Relaxed point defects in InAl3N4 (Cm)

Each is one defect in a periodic cell, named by the atoms that it adds and removes. Nearby atoms may have rearranged, and its site needn't be the most stable one. Unless it was free, the lattice is the bulk crystal's, which may come from another functional.

Ag in place of one In atom (AgAl27In8N36, charge -1, atomic moments summing to 0.8 μB), loosely relaxed in r2SCAN:
72
Lattice="0 -9.6072 0 9.1687 0 4.9334 -8.4925 -4.8036 4.9261" pbc="T T T"
N 2.011 -9.599 1.089
N -1.579 -9.602 1.532
N -1.512 -6.402 1.469
N -1.512 -3.194 1.469
Al -1.357 -11.181 2.473
Al 4.502 -9.601 2.475
Al -1.355 -8.023 2.471
Al 4.542 -6.398 2.479
Al -1.344 -4.798 2.465
Al 4.541 -3.198 2.478
Al 1.366 -9.601 2.849
Al -4.526 -11.206 2.859
Al -4.525 -8 2.859
Al 1.36 -6.408 2.855
Al -4.528 -4.799 2.857
Al 1.359 -3.191 2.855
N -5.503 -12.807 3.415
N 0.382 -11.207 3.425
N -5.506 -9.603 3.418
N 6.234 -9.603 3.413
N 0.382 -7.999 3.427
N -5.503 -6.398 3.415
N 6.271 -6.399 3.426
N 0.386 -4.8 3.409
N 6.269 -3.202 3.425
N -2.827 -11.211 3.623
N 3.066 -9.602 3.649
N -2.826 -7.992 3.622
N 3.071 -6.404 3.607
N -2.817 -4.797 3.595
N 3.07 -3.192 3.608
In 3.281 -11.205 4.939
In -2.607 -9.601 4.921
In 3.282 -7.998 4.938
In -2.61 -6.39 4.916
Ag -8.403 -4.801 4.948
In 3.293 -4.798 4.909
In -2.609 -3.204 4.917
Al -5.732 -12.82 5.395
Al 0.148 -11.208 5.384
Al -5.751 -9.601 5.381
Al 6.067 -9.604 5.396
Al 0.147 -7.999 5.385
Al -5.732 -6.382 5.393
Al 6.041 -6.403 5.393
Al 0.151 -4.8 5.374
Al 6.041 -3.195 5.392
N -6.629 -11.207 5.926
N -0.74 -9.604 5.942
N -6.63 -7.995 5.925
N 5.144 -7.994 5.939
N -0.749 -6.395 5.916
N 5.149 -4.799 5.934
N -0.746 -3.204 5.918
N 5.143 -1.606 5.939
N -4.098 -12.79 6.4
N 1.762 -11.205 6.409
N -4.125 -9.602 6.395
N 1.762 -7.999 6.407
N -4.098 -6.411 6.4
N 1.78 -4.799 6.366
Al 1.927 -9.602 7.422
Al 1.938 -6.376 7.406
Al 1.941 -3.223 7.407
Al -1.273 -12.832 7.775
Al -1.234 -9.604 7.801
Al -1.276 -6.377 7.773
N 0.441 -12.813 8.47
N 0.434 -6.392 8.465
N 0.47 -9.601 8.578
In 0.67 -11.268 9.849
In 0.669 -7.931 9.846

Ag in place of one In atom (AgAl27In8N36, charge +1, atomic moments summing to 0.8 μB), loosely relaxed in r2SCAN:
72
Lattice="0 -9.6072 0 9.1687 0 4.9334 -8.4925 -4.8036 4.9261" pbc="T T T"
N 1.856 -6.405 1.004
N 1.855 -3.195 1.004
N 1.879 -9.594 1.09
N -1.498 -9.606 1.516
N -1.498 -6.411 1.465
N -1.499 -3.195 1.466
Al -1.324 -11.225 2.508
Al 4.511 -9.607 2.492
Al -1.325 -7.988 2.506
Al 4.54 -6.408 2.479
Al -1.331 -4.803 2.472
Al 4.537 -3.197 2.48
Al -4.521 -11.203 2.868
Al 1.337 -9.602 2.913
Al -4.522 -8.011 2.866
Al 1.364 -6.406 2.869
Al -4.51 -4.802 2.857
Al 1.365 -3.198 2.87
N -5.5 -12.817 3.424
N 0.386 -11.215 3.448
N -5.503 -9.607 3.427
N 6.242 -9.61 3.424
N 0.384 -7.995 3.449
N -5.503 -6.395 3.426
N 6.284 -6.416 3.427
N 0.392 -4.803 3.416
N 6.28 -3.197 3.425
N -2.811 -11.2 3.617
N 3.056 -9.606 3.646
N -2.813 -8.007 3.612
N 3.077 -6.415 3.611
N -2.803 -4.801 3.599
N 3.076 -3.19 3.614
In 3.283 -11.21 4.946
In -2.603 -9.602 4.935
In 3.285 -8 4.944
In -2.615 -6.397 4.916
Ag -8.447 -4.815 4.905
In 3.31 -4.804 4.902
In -2.61 -3.206 4.918
Al -5.739 -12.797 5.385
Al 0.142 -11.213 5.402
Al -5.742 -9.604 5.387
Al 6.044 -9.609 5.383
Al 0.141 -8 5.401
Al -5.74 -6.409 5.387
Al 6.047 -6.409 5.398
Al 0.153 -4.805 5.372
Al 6.046 -3.2 5.397
N 5.155 -11.207 5.948
N 5.157 -8.009 5.947
N -0.752 -6.397 5.931
N 5.16 -4.805 5.937
N -0.746 -3.21 5.936
N -0.736 -9.607 5.95
N -4.123 -12.815 6.393
N 1.759 -11.218 6.433
N -4.121 -9.605 6.403
N 1.759 -7.997 6.429
N -4.123 -6.395 6.396
N 1.789 -4.804 6.361
Al 1.947 -9.607 7.427
Al 1.976 -6.37 7.383
Al 1.981 -3.238 7.383
Al -1.296 -12.843 7.764
Al -1.25 -9.61 7.793
Al -1.3 -6.382 7.757
N 0.46 -12.887 8.494
N 0.447 -6.341 8.482
N 0.468 -9.608 8.568
In 0.674 -11.255 9.853
In 0.672 -7.961 9.853

Pd in place of one Al atom (Al26In9N36Pd, charge -1, atomic moments summing to 1.6 μB), loosely relaxed in r2SCAN:
72
Lattice="0 -9.6072 0 9.1687 0 4.9334 -8.4925 -4.8036 4.9261" pbc="T T T"
In 0.003 -6.392 0.033
In 0.001 -3.212 0.032
N -1.556 -6.429 1.445
N -1.555 -3.178 1.445
N -1.511 -9.607 1.471
Al -1.379 -4.804 2.412
Al -1.353 -11.209 2.478
Al 4.55 -9.606 2.493
Al -1.353 -8.005 2.477
Al 4.542 -6.4 2.488
Al 4.541 -3.205 2.487
Al 1.37 -6.406 2.806
Al 1.369 -3.204 2.805
Al -4.514 -11.206 2.875
Al 1.366 -9.609 2.857
Al -4.514 -8.011 2.874
Al -4.552 -4.805 2.855
N 0.392 -4.808 3.025
N 0.389 -11.213 3.413
N -5.496 -9.608 3.417
N 0.389 -8.006 3.413
N -5.472 -6.428 3.449
N 6.251 -6.393 3.448
N 6.251 -3.215 3.448
N -5.472 -12.789 3.45
N 6.272 -9.608 3.453
N -2.808 -11.203 3.619
N 3.071 -9.607 3.619
N -2.808 -8.012 3.618
N 3.062 -6.4 3.61
N -2.824 -4.803 3.593
N 3.061 -3.207 3.609
In -2.58 -9.607 4.937
In 3.276 -8 4.929
In -2.58 -6.391 4.924
In -8.481 -4.802 4.925
In 3.223 -4.804 4.949
In -2.578 -3.216 4.925
In 3.275 -1.607 4.929
Pd 0.259 -4.802 5.236
Al -5.704 -12.816 5.384
Al 0.162 -11.2 5.399
Al -5.721 -9.608 5.375
Al 6.034 -9.609 5.404
Al 0.162 -8.017 5.398
Al -5.706 -6.398 5.384
Al 6.006 -6.405 5.388
Al 6.006 -3.203 5.388
N -6.588 -11.227 5.893
N 5.132 -11.204 5.946
N -6.589 -7.988 5.892
N 5.134 -8.014 5.946
N -6.611 -4.804 5.934
N 5.128 -4.805 5.935
N -0.816 -12.653 6.026
N -0.727 -9.608 5.952
N -0.817 -6.563 6.023
N -4.104 -12.812 6.41
N 1.782 -11.206 6.415
N -4.109 -9.606 6.397
N 1.782 -8.006 6.415
N -4.105 -6.399 6.41
N 1.959 -4.802 6.62
Al 1.937 -9.606 7.421
Al 1.952 -12.781 7.473
Al 1.952 -6.431 7.472
Al -1.246 -12.796 7.833
Al -1.243 -9.607 7.806
Al -1.246 -6.419 7.832
N 0.465 -12.791 8.578
N 0.47 -9.606 8.557
N 0.464 -6.421 8.578

Pd in place of one Al atom (Al26In9N36Pd, charge +1, atomic moments summing to 1.6 μB), relaxed in r2SCAN:
72
Lattice="0 -9.6072 0 9.1687 0 4.9334 -8.4925 -4.8036 4.9261" pbc="T T T"
N 1.871 -6.405 1.012
N 1.871 -3.207 1.01
N -1.453 -9.607 1.501
N -1.519 -6.397 1.458
N -1.521 -3.21 1.456
Al -1.389 -7.971 2.48
Al 4.557 -6.398 2.484
Al -1.351 -4.803 2.476
Al 4.557 -3.208 2.483
Al -1.385 -1.636 2.479
Pd 1.274 -9.601 2.788
Al -4.534 -11.2 2.856
Al -4.535 -8.017 2.856
Al 1.381 -6.365 2.864
Al -4.519 -4.806 2.861
Al 1.382 -3.246 2.862
N -5.497 -12.805 3.407
N -5.507 -9.61 3.423
N 6.255 -9.608 3.437
N -5.498 -6.414 3.404
N 6.273 -6.404 3.432
N 0.379 -4.805 3.43
N 6.273 -3.206 3.431
N 0.288 -7.837 3.504
N 0.29 -1.773 3.501
N -2.835 -11.205 3.61
N 3.086 -9.606 3.572
N -2.836 -8.009 3.612
N 3.083 -6.404 3.613
N -2.812 -4.804 3.612
N 3.084 -3.203 3.612
In -8.489 -11.203 4.925
In -2.602 -9.607 4.925
In -8.49 -8.009 4.925
In 3.278 -7.991 4.932
In -2.577 -6.407 4.913
In 3.287 -4.802 4.935
In -2.579 -3.2 4.913
In 3.275 -1.615 4.929
Al -5.679 -12.753 5.356
Al -5.727 -9.609 5.385
Al 6.053 -9.608 5.393
Al -5.68 -6.465 5.354
Al 6.035 -6.398 5.383
Al 0.153 -4.805 5.403
Al 6.034 -3.212 5.382
Al 0.142 -11.221 5.451
Al 0.142 -7.995 5.453
N -6.512 -4.806 5.781
N 5.149 -11.199 5.931
N -0.741 -9.608 5.949
N 5.153 -8.019 5.933
N 5.146 -4.805 5.941
N -0.743 -12.822 5.964
N -0.742 -6.395 5.966
N -4.09 -12.792 6.387
N 1.781 -11.205 6.407
N -4.111 -9.607 6.399
N 1.781 -8.01 6.406
N -4.09 -6.421 6.385
N 1.775 -4.803 6.403
Al -3.921 -4.803 7.339
Al 1.939 -12.813 7.413
Al 1.94 -9.607 7.423
Al 1.937 -6.402 7.413
Al -1.251 -12.807 7.808
Al -1.244 -9.608 7.805
Al -1.251 -6.408 7.808
N 0.468 -12.806 8.547
N 0.469 -9.607 8.544
N 0.466 -6.407 8.547
In 0.699 -4.803 9.836

Pd in place of one Al atom (Al26In9N36Pd, charge +3), loosely relaxed in r2SCAN:
72
Lattice="0 -9.6072 0 9.1687 0 4.9334 -8.4925 -4.8036 4.9261" pbc="T T T"
N 1.79 -6.377 1.011
N 1.787 -3.232 1.011
N 1.889 -9.606 1.05
N -1.535 -6.387 1.477
N -1.538 -3.224 1.475
N -1.316 -9.606 1.592
Pd 3.874 -9.598 2.272
Al -1.386 -7.915 2.534
Al 4.516 -6.368 2.486
Al -1.365 -4.806 2.506
Al 4.513 -3.238 2.492
Al -1.388 -1.694 2.529
Al 0.763 -9.607 2.602
Al -4.56 -11.217 2.907
Al -4.554 -8.001 2.913
Al 1.339 -6.399 2.864
Al -4.549 -4.806 2.861
Al 1.338 -3.213 2.864
N -5.549 -12.812 3.387
N 0.35 -11.238 3.43
N -5.529 -9.609 3.433
N 0.352 -7.979 3.434
N -5.547 -6.407 3.39
N 6.242 -6.413 3.427
N 0.371 -4.807 3.44
N 6.242 -3.199 3.427
N -2.846 -11.212 3.632
N 5.103 -9.598 3.595
N 6.429 -9.615 3.646
N -2.84 -8.005 3.643
N 3.057 -6.446 3.627
N -2.844 -4.807 3.63
N 3.054 -3.17 3.63
In -2.633 -12.822 4.945
In -2.634 -9.612 4.942
In 3.384 -7.998 4.932
In 9.123 -6.357 4.934
In 3.253 -4.805 4.93
In 9.121 -3.246 4.934
In 3.387 -1.6 4.914
In -2.64 -6.391 4.955
Al -5.842 -12.715 5.288
Al -5.845 -6.498 5.293
Al 0.144 -11.194 5.367
Al -5.778 -9.607 5.393
Al 0.141 -8.024 5.37
Al 6.029 -6.385 5.411
Al 0.132 -4.807 5.386
Al 6.026 -3.226 5.41
Al 6.118 -9.609 5.676
N -0.755 -12.802 5.939
N -0.756 -9.611 5.923
N -0.757 -6.418 5.941
N 5.115 -4.807 5.938
N 5.188 -11.209 6.008
N 5.19 -8.007 6.011
N -4.252 -12.619 6.257
N 1.804 -11.176 6.317
N 1.799 -8.037 6.324
N -4.261 -6.588 6.274
N -4.156 -9.603 6.404
N 1.742 -4.806 6.387
Al 1.936 -9.608 7.398
Al 1.945 -6.412 7.358
Al 1.946 -3.194 7.35
Al -1.178 -12.674 7.756
Al -1.268 -9.608 7.767
Al -1.177 -6.542 7.761
N 0.492 -12.762 8.517
N 0.44 -9.605 8.492
N 0.493 -6.444 8.527
In 0.66 -4.796 9.736

Pd in place of one Al atom (Al26In9N36Pd, charge -3), loosely relaxed in r2SCAN:
72
Lattice="0 -9.6072 0 9.1687 0 4.9334 -8.4925 -4.8036 4.9261" pbc="T T T"
In -0.004 -6.389 0.058
In -0.005 -3.21 0.057
N -1.52 -9.607 1.449
N -1.586 -6.431 1.44
N -1.594 -3.167 1.433
Al -1.429 -4.797 2.421
Al -1.365 -11.204 2.469
Al 4.546 -9.603 2.49
Al -1.363 -8.01 2.468
Al 4.556 -6.399 2.483
Al 4.55 -3.198 2.485
Al 1.361 -9.611 2.846
N 0.405 -4.755 2.837
Al 1.361 -3.184 2.801
Al -4.508 -11.191 2.899
Al -4.509 -8.018 2.894
Al 1.325 -6.387 2.864
N 0.379 -11.202 3.391
N -5.501 -9.606 3.423
N 0.371 -8.045 3.377
N 6.249 -6.387 3.449
N -5.479 -12.695 3.514
N 6.258 -9.604 3.462
N -5.474 -6.509 3.5
N -2.977 -4.79 3.501
N 6.236 -3.22 3.466
N -2.8 -11.182 3.624
N 3.064 -9.607 3.621
N -2.8 -8.017 3.623
N 3.07 -6.422 3.58
N 3.06 -3.184 3.589
In 3.265 -7.988 4.93
In -2.559 -6.334 4.881
Pd 0.143 -5.069 4.946
In 3.013 -4.808 4.91
In -2.567 -3.258 4.887
In 3.261 -1.612 4.935
In -2.546 -9.598 4.954
Al -5.697 -12.791 5.402
Al 0.136 -11.233 5.402
Al -5.733 -9.607 5.388
Al 6.022 -9.606 5.398
Al 0.151 -7.97 5.388
Al -5.686 -6.404 5.383
Al 5.971 -6.382 5.379
Al 5.96 -3.228 5.387
N 5.063 -4.809 5.849
N -6.6 -11.224 5.92
N -0.691 -9.606 5.949
N -6.583 -7.973 5.888
N -6.602 -4.801 5.924
N -0.859 -12.618 6.024
N 5.116 -11.198 5.954
N 5.123 -8.016 5.951
N -0.899 -6.666 6.092
N -4.095 -12.812 6.412
N 1.771 -11.207 6.416
N -4.105 -9.602 6.393
N 1.781 -8.01 6.418
N -4.094 -6.39 6.408
N 2.363 -4.797 6.855
Al 1.932 -9.606 7.422
Al 1.965 -12.757 7.5
Al 1.96 -6.45 7.494
Al 4.358 -4.799 7.667
Al -1.255 -12.785 7.795
Al -1.236 -9.601 7.798
Al -1.27 -6.432 7.843
N 0.452 -12.78 8.574
N 0.471 -9.602 8.571
N 0.454 -6.423 8.581
In 0.696 -4.795 9.845

Pd in place of one Al atom (Al26In9N36Pd, charge -2, atomic moments summing to 0.8 μB), relaxed in r2SCAN:
72
Lattice="0 -9.6072 0 9.1687 0 4.9334 -8.4925 -4.8036 4.9261" pbc="T T T"
In 0.002 -6.387 0.05
In 0.003 -3.219 0.051
N -1.577 -6.432 1.439
N -1.576 -3.175 1.44
N -1.514 -9.607 1.463
Al -1.402 -4.804 2.405
Al -1.359 -11.208 2.475
Al 4.553 -9.607 2.489
Al -1.359 -8.005 2.475
Al 4.55 -6.401 2.483
Al 4.552 -3.203 2.481
Al 1.354 -6.397 2.831
Al 1.355 -3.216 2.838
Al -4.513 -11.204 2.881
Al 1.362 -9.608 2.853
Al -4.514 -8.011 2.88
Al -4.578 -4.806 2.851
N 0.368 -4.808 2.959
N 0.384 -11.203 3.401
N -5.496 -9.608 3.424
N 0.384 -8.014 3.402
N -5.472 -12.778 3.46
N 6.272 -9.61 3.452
N -5.474 -6.439 3.459
N 6.246 -6.39 3.454
N 6.245 -3.222 3.456
N -2.809 -11.2 3.62
N 3.07 -9.606 3.616
N -2.809 -8.011 3.619
N 3.07 -6.404 3.599
N -2.845 -4.802 3.586
N 3.075 -3.2 3.597
In -2.556 -9.605 4.941
In 3.267 -7.996 4.928
In -2.543 -6.378 4.928
In 3.172 -4.8 4.949
In -2.549 -3.225 4.927
In 3.268 -1.61 4.928
Pd 0.417 -4.782 5.163
Al -5.699 -12.813 5.389
Al 0.161 -11.218 5.402
Al -5.72 -9.607 5.383
Al 6.031 -9.609 5.397
Al 0.156 -8.005 5.405
Al -5.7 -6.402 5.389
Al 5.988 -6.402 5.383
Al 5.988 -3.208 5.383
N -6.586 -11.228 5.901
N 5.126 -11.2 5.947
N -0.704 -9.614 5.949
N -6.586 -7.988 5.905
N 5.126 -8.017 5.946
N -6.61 -4.804 5.93
N 5.103 -4.806 5.93
N -0.827 -12.608 6.036
N -0.83 -6.617 6.037
N -4.099 -12.814 6.408
N 1.79 -11.201 6.422
N -4.1 -9.606 6.391
N 1.787 -8.012 6.421
N -4.099 -6.396 6.404
N 1.984 -4.801 6.68
Al 1.938 -9.607 7.425
Al 1.947 -12.774 7.479
Al 1.943 -6.438 7.478
Al -1.243 -12.788 7.815
Al -1.236 -9.608 7.799
Al -1.243 -6.432 7.813
N 0.461 -12.779 8.588
N 0.472 -9.607 8.564
N 0.459 -6.434 8.589
In 0.689 -4.802 9.848

Pd in place of one Al atom (Al26In9N36Pd, atomic moments summing to 2.4 μB), relaxed in r2SCAN:
72
Lattice="0 -9.6072 0 9.1687 0 4.9334 -8.4925 -4.8036 4.9261" pbc="T T T"
In 0.004 -6.398 0.009
In 0.003 -3.206 0.007
N 1.874 0 1.009
N -1.504 -9.607 1.47
N -1.526 -6.419 1.456
N -1.525 -3.187 1.456
Al -1.378 -4.803 2.427
Al -1.346 -11.206 2.479
Al 4.543 -9.606 2.491
Al -1.346 -8.007 2.479
Al 4.542 -6.402 2.485
Al 4.542 -3.203 2.485
Al 1.382 -6.427 2.824
Al 1.383 -3.182 2.825
Al -4.517 -11.203 2.867
Al 1.368 -9.608 2.86
Al -4.517 -8.013 2.867
Al -4.533 -4.805 2.861
N 0.405 -4.805 3.177
N -5.48 -12.801 3.439
N 0.392 -11.211 3.42
N -5.499 -9.608 3.419
N 6.27 -9.608 3.444
N 0.391 -8.006 3.42
N -5.482 -6.417 3.438
N 6.255 -6.395 3.446
N 6.256 -3.214 3.447
N -2.809 -11.2 3.611
N 3.072 -9.606 3.619
N -2.81 -8.013 3.611
N 3.069 -6.405 3.614
N -2.809 -4.803 3.607
N 3.069 -3.201 3.614
In -2.618 -12.806 4.92
In -2.592 -9.606 4.932
In 3.288 -8.004 4.931
In -2.619 -6.406 4.92
In -8.483 -4.802 4.923
In 3.289 -4.803 4.923
In 3.288 -1.6 4.931
Pd 0.177 -4.806 5.313
Al -5.722 -12.815 5.386
Al 0.17 -11.182 5.389
Al -5.726 -9.607 5.379
Al 6.04 -9.608 5.404
Al 0.169 -8.035 5.39
Al -5.723 -6.4 5.386
Al 6.027 -6.409 5.395
Al 6.027 -3.201 5.395
N -6.607 -11.219 5.909
N 5.146 -11.207 5.946
N -0.736 -9.609 5.948
N -6.607 -7.997 5.909
N 5.146 -8.011 5.945
N 5.152 -4.805 5.946
N -0.824 -12.656 6.004
N -0.827 -6.564 6.004
N -4.116 -12.811 6.409
N 1.782 -11.205 6.406
N -4.112 -9.606 6.399
N 1.781 -8.008 6.406
N -4.117 -6.4 6.409
N 1.935 -4.803 6.528
Al 1.939 -9.607 7.418
Al 1.952 -6.435 7.45
Al 1.953 -12.778 7.451
Al -1.256 -12.797 7.839
Al -1.244 -9.608 7.803
Al -1.257 -6.42 7.839
N 0.469 -9.606 8.547
N 0.466 -12.802 8.556
N 0.466 -6.41 8.555

Pd in place of one Al atom (Al26In9N36Pd, charge +2, atomic moments summing to 0.8 μB), relaxed in r2SCAN:
72
Lattice="0 -9.6072 0 9.1687 0 4.9334 -8.4925 -4.8036 4.9261" pbc="T T T"
N 1.857 -6.407 1.009
N 1.859 -3.202 1.007
N -1.473 -9.607 1.477
N -1.525 -6.4 1.461
N -1.526 -3.204 1.462
Al -1.426 -11.227 2.458
Al -1.428 -7.986 2.458
Al 4.551 -6.4 2.485
Al -1.37 -4.803 2.47
Al 4.553 -3.207 2.483
Pd 1.26 -9.606 2.807
Al 1.381 -6.361 2.847
Al 1.387 -3.249 2.846
Al -4.546 -11.197 2.861
Al -4.547 -8.019 2.859
Al -4.528 -4.806 2.858
N -5.508 -12.807 3.411
N -5.517 -9.609 3.427
N 6.244 -9.608 3.422
N -5.509 -6.411 3.407
N 6.263 -6.405 3.432
N 0.368 -4.803 3.428
N 6.263 -3.204 3.431
N 3.053 -9.61 3.534
N 0.28 -7.907 3.489
N 0.294 -1.692 3.489
N -2.847 -11.199 3.614
N -2.848 -8.015 3.613
N 3.069 -6.417 3.615
N -2.823 -4.804 3.611
N 3.074 -3.193 3.615
In -2.62 -9.606 4.935
In 3.273 -7.989 4.945
In -2.586 -6.409 4.905
In 9.158 -6.4 4.927
In 3.28 -4.805 4.933
In -2.591 -3.199 4.907
In 9.158 -3.204 4.928
In 3.273 -1.621 4.946
Al -5.683 -6.472 5.347
Al -5.684 -12.744 5.352
Al -5.738 -9.608 5.384
Al 6.038 -9.608 5.378
Al 6.026 -6.397 5.38
Al 0.152 -4.803 5.406
Al 6.025 -3.213 5.379
Al 0.132 -11.204 5.478
Al 0.13 -8.006 5.476
N -6.534 -4.806 5.808
N -0.746 -12.815 5.945
N 5.142 -11.196 5.932
N 5.144 -8.022 5.932
N 5.139 -4.805 5.938
N -0.758 -9.606 5.956
N -0.745 -6.396 5.952
N -4.1 -12.793 6.385
N 1.776 -11.199 6.408
N -4.13 -9.607 6.407
N 1.774 -8.014 6.407
N -4.098 -6.423 6.381
N 1.771 -4.802 6.4
Al -3.913 -4.806 7.317
Al 1.933 -12.814 7.412
Al 1.933 -9.606 7.433
Al 1.931 -6.4 7.411
Al -1.262 -12.802 7.8
Al -1.26 -9.607 7.812
Al -1.261 -6.413 7.801
N 0.457 -12.804 8.538
N 0.456 -9.606 8.544
N 0.457 -6.408 8.539
In 0.681 -4.802 9.82

Cu in place of one In atom (Al27CuIn8N36, charge -2), loosely relaxed in r2SCAN:
72
Lattice="0 -9.6072 0 9.1687 0 4.9334 -8.4925 -4.8036 4.9261" pbc="T T T"
Cu 0.078 -9.621 0.114
N 1.868 -6.403 1.007
N 1.869 -3.205 1.008
N -1.502 -9.605 1.465
N -1.515 -6.4 1.475
N -1.515 -3.205 1.474
Al -1.335 -11.175 2.437
Al -1.336 -8.037 2.44
Al 4.511 -9.606 2.47
Al 4.544 -6.409 2.477
Al -1.342 -4.802 2.467
Al 4.542 -3.196 2.478
Al 1.337 -9.607 2.797
Al -4.518 -11.212 2.855
Al -4.519 -8.003 2.856
Al 1.363 -6.412 2.855
Al -4.524 -4.803 2.865
Al 1.363 -3.196 2.856
N -5.495 -12.809 3.411
N 0.384 -11.216 3.43
N -5.496 -9.608 3.418
N 6.229 -9.608 3.407
N 0.384 -8 3.431
N -5.494 -6.405 3.411
N 6.274 -6.407 3.427
N 0.389 -4.804 3.421
N 6.271 -3.201 3.427
N -2.807 -11.211 3.606
N 3.047 -9.605 3.615
N -2.808 -8.001 3.607
N 3.075 -6.405 3.614
N -2.81 -4.801 3.609
N 3.074 -3.198 3.615
In -2.606 -12.806 4.926
In 3.275 -11.198 4.937
In -2.597 -9.606 4.915
In 3.277 -8.013 4.936
In -2.607 -6.403 4.925
In 3.287 -4.801 4.928
Al -5.775 -12.841 5.381
Al 0.156 -11.214 5.393
Al -5.751 -9.607 5.384
Al 6.107 -9.607 5.381
Al 0.156 -8.001 5.394
Al -5.775 -6.373 5.382
Al 6.046 -6.408 5.391
Al 0.154 -4.804 5.39
Al 6.046 -3.199 5.391
N -0.735 -9.608 5.948
N 5.151 -8.006 5.933
N -0.742 -6.401 5.933
N -6.594 -4.804 5.938
N 5.151 -4.804 5.939
N -0.74 -3.207 5.935
N 5.151 -1.602 5.932
N -4.123 -12.8 6.389
N 1.767 -11.213 6.42
N -4.116 -9.606 6.392
N 1.768 -7.999 6.418
N -4.123 -6.411 6.388
N 1.776 -4.802 6.381
Al 1.918 -9.606 7.439
Al 1.901 -12.844 7.461
Al 1.901 -6.368 7.459
Al -1.209 -12.848 7.823
Al -1.222 -9.606 7.816
Al -1.213 -6.369 7.82
N 0.458 -12.893 8.57
N 0.473 -9.603 8.597
N 0.455 -6.323 8.56
In 0.669 -11.307 9.846
In 0.67 -7.898 9.847

Cu in place of one In atom (Al27CuIn8N36, atomic moments summing to 1.6 μB), loosely relaxed in r2SCAN:
72
Lattice="0 -9.6072 0 9.1687 0 4.9334 -8.4925 -4.8036 4.9261" pbc="T T T"
Cu 0.004 -0.008 0.005
N 1.745 -9.606 0.995
N 1.856 -6.405 1.008
N 1.856 -3.203 1.008
N -1.397 -9.603 1.425
N -1.503 -6.404 1.469
N -1.504 -3.198 1.467
Al -1.316 -11.204 2.471
Al 4.52 -9.607 2.483
Al -1.317 -8.006 2.471
Al 4.538 -6.416 2.475
Al -1.336 -4.801 2.473
Al 4.537 -3.188 2.478
Al -4.517 -11.205 2.862
Al 1.32 -9.606 2.858
Al -4.517 -8.009 2.862
Al 1.366 -6.406 2.868
Al -4.513 -4.803 2.861
Al 1.365 -3.201 2.868
N -5.499 -12.814 3.417
N 0.385 -11.219 3.443
N -5.498 -9.607 3.425
N 6.243 -9.608 3.414
N 0.385 -7.996 3.444
N -5.499 -6.4 3.417
N 6.289 -6.42 3.423
N 0.39 -4.805 3.424
N 6.289 -3.189 3.422
N -2.799 -11.197 3.599
N 3.043 -9.607 3.611
N -2.799 -8.011 3.6
N 3.079 -6.413 3.617
N -2.803 -4.8 3.61
N 3.078 -3.191 3.619
In -2.612 -12.802 4.925
In 3.28 -11.199 4.943
In -2.599 -9.605 4.929
In 3.281 -8.012 4.94
In -2.613 -6.404 4.925
In 3.299 -4.802 4.917
Al -5.785 -12.822 5.375
Al 0.149 -11.215 5.402
Al -5.745 -9.608 5.388
Al 6.09 -9.606 5.374
Al 0.15 -8 5.401
Al -5.784 -6.393 5.374
Al 6.049 -6.409 5.393
Al 0.153 -4.804 5.382
Al 6.047 -3.197 5.393
N -0.742 -12.816 5.949
N 5.165 -11.196 5.94
N -0.733 -9.607 5.946
N 5.166 -8.017 5.939
N -0.743 -6.4 5.946
N 5.159 -4.804 5.937
N -4.15 -12.821 6.381
N 1.762 -11.223 6.436
N -4.117 -9.605 6.402
N 1.765 -7.994 6.433
N -4.149 -6.391 6.383
N 1.78 -4.803 6.374
Al 1.936 -9.607 7.434
Al 1.939 -6.365 7.423
Al 1.938 -3.244 7.426
Al -1.236 -12.85 7.802
Al -1.237 -9.608 7.798
Al -1.236 -6.366 7.8
N 0.476 -12.956 8.598
N 0.469 -9.607 8.577
N 0.477 -6.262 8.59
In 0.67 -11.27 9.849
In 0.671 -7.942 9.847

Cu in place of one In atom (Al27CuIn8N36, charge +2, atomic moments summing to 1.6 μB), loosely relaxed in r2SCAN:
72
Lattice="0 -9.6072 0 9.1687 0 4.9334 -8.4925 -4.8036 4.9261" pbc="T T T"
In 0.015 -6.324 0.067
Cu 0.057 -9.334 0.369
N 1.815 -9.583 1.056
N -1.481 -3.151 1.438
N -1.466 -9.587 1.475
N -1.499 -6.411 1.47
Al -1.328 -11.194 2.507
Al 4.455 -9.616 2.499
Al -1.332 -7.996 2.515
Al 4.559 -6.431 2.464
Al -1.312 -4.77 2.456
Al 4.542 -3.17 2.464
Al -4.489 -4.806 2.839
Al -4.518 -11.207 2.88
Al 1.328 -9.605 2.925
Al -4.517 -8.011 2.87
Al 1.374 -6.415 2.881
Al 1.356 -3.18 2.861
N -5.499 -12.838 3.43
N -5.495 -9.606 3.434
N 6.15 -9.64 3.438
N 6.366 -6.468 3.439
N -5.5 -6.385 3.411
N 0.4 -4.8 3.39
N 6.315 -3.176 3.422
N 0.374 -11.217 3.474
N 0.382 -7.991 3.461
N -2.807 -11.203 3.627
N -2.814 -8.003 3.622
N 3.1 -6.443 3.592
N -2.782 -4.782 3.578
N 3.076 -3.158 3.588
N 3.026 -9.623 3.683
In 3.382 -4.797 4.816
In -2.595 -9.599 4.94
In -2.619 -6.381 4.903
In -2.595 -3.208 4.927
In 3.25 -11.229 4.991
In 3.274 -8.003 4.963
Al 0.178 -4.824 5.336
Al -5.743 -12.817 5.388
Al 0.135 -11.232 5.439
Al -5.731 -9.579 5.378
Al 6.038 -9.617 5.398
Al 0.138 -8.007 5.412
Al -5.76 -6.368 5.372
Al 6.052 -6.425 5.4
Al 6.052 -3.184 5.393
N -6.616 -11.207 5.924
N -6.652 -7.964 5.902
N -0.75 -6.399 5.931
N 5.19 -4.805 5.917
N 5.143 -11.212 5.964
N -0.728 -9.618 5.962
N 5.155 -8.013 5.954
N -0.72 -3.25 5.986
N 1.86 -4.827 6.237
N -4.12 -12.829 6.389
N -4.113 -9.603 6.42
N -4.137 -6.382 6.374
N 1.717 -11.285 6.545
N 1.744 -7.988 6.473
Al 2.026 -6.333 7.328
Al 2.037 -3.362 7.361
Al 1.949 -9.608 7.463
Al -1.362 -6.337 7.729
Al -1.358 -12.961 7.761
Al -1.228 -9.606 7.798
N 0.434 -5.771 8.344
N 0.46 -4.33 8.422
N 0.475 -9.533 8.603
In 0.668 -7.791 9.82
